Relaxed point defects in LaIrGe3 (I4mm)

Each is one defect in a periodic cell, named by the atoms that it adds and removes. Nearby atoms may have rearranged, and its site needn't be the most stable one. Unless it was free, the lattice is the bulk crystal's, which may come from another functional.

One interstitial H atom (Ge6HIr2La2), relaxed in r2SCAN with the lattice free:
11
Lattice="2.2579 -2.1425 5.0251 -0.009 -0.1573 -10.1153 4.5277 4.4633 0.0729" pbc="T T T"
Ir 2.254 2.089 -8.531
Ge 4.528 4.236 -5.816
La 2.221 2.03 -5.111
H 4.532 1.255 -4.469
Ir 4.518 4.327 -3.394
Ge 2.243 -0.217 -2.488
Ge 4.534 2.132 -2.293
Ge 2.241 1.999 -0.904
La 4.565 4.359 0.012
Ge 2.229 -0.053 2.6
Ge 4.528 2.122 2.652
